Relaxed surfaces of ZnTi4N2 (P63/mmc)

Miller indices refer to the conventional cell with roughly a = 3.0 Å, c = 22.7 Å. A slab's termination, or an adsorbate's site, needn't be the most stable one. Unless it was free, the lattice is the bulk crystal's, which may come from another functional.

A (0001) slab (4 N, 8 Ti and 2 Zn atoms), relaxed in RPBE with the first 9 atoms held:
14
Lattice="3.0266 0 0 -1.5133 2.6211 0 0 0 35.8519" pbc="T T F"
N 0 0 10.809
Ti 0 1.747 11.968
Ti 1.513 0.874 14.463
N 0 0 15.622
Ti 0 1.747 16.771
Zn 0 0 19.081
Ti 0 1.747 21.392
N 0 0 22.541
Ti 1.513 0.874 23.699
Zn 0 0 7.432
Ti 1.513 0.874 9.646
Ti 0 1.747 26.197
N 0 0 27.36
Ti 1.513 0.874 28.501

A (0001) slab with N added as an adsorbate (13 N, 24 Ti and 6 Zn atoms), relaxed in RPBE with the first 33 atoms held:
43
Lattice="0 5.2423 0 -4.5399 2.6211 0 0 0 35.8519" pbc="T T F"
Zn 0 0 6.182
Zn -1.513 2.621 6.182
Zn -3.027 5.242 6.182
Ti -1.513 0.874 8.396
Ti -3.027 3.495 8.396
Ti 0 3.495 8.396
N 0 0 9.559
N -1.513 2.621 9.559
N -3.027 5.242 9.559
Ti -3.027 1.747 10.718
Ti 0 1.747 10.718
Ti -1.513 4.369 10.718
Ti -1.513 0.874 13.213
Ti -3.027 3.495 13.213
Ti 0 3.495 13.213
N 0 0 14.372
N -1.513 2.621 14.372
N -3.027 5.242 14.372
Ti -3.027 1.747 15.521
Ti 0 1.747 15.521
Ti -1.513 4.369 15.521
Zn 0 0 17.831
Zn -1.513 2.621 17.831
Zn -3.027 5.242 17.831
Ti -3.027 1.747 20.142
Ti 0 1.747 20.142
Ti -1.513 4.369 20.142
N 0 0 21.291
N -1.513 2.621 21.291
N -3.027 5.242 21.291
Ti -1.513 0.874 22.449
Ti -3.027 3.495 22.449
Ti 0 3.495 22.449
Ti -3.025 1.747 24.869
Ti -4.539 4.368 24.949
Ti -1.512 4.368 24.949
N -4.524 2.612 26.1
N -1.527 2.612 26.1
N -3.025 5.258 26.1
Ti -1.623 0.937 27.314
Ti -3.025 3.366 27.314
Ti -4.428 6.179 27.314
N -3.025 1.747 28.394
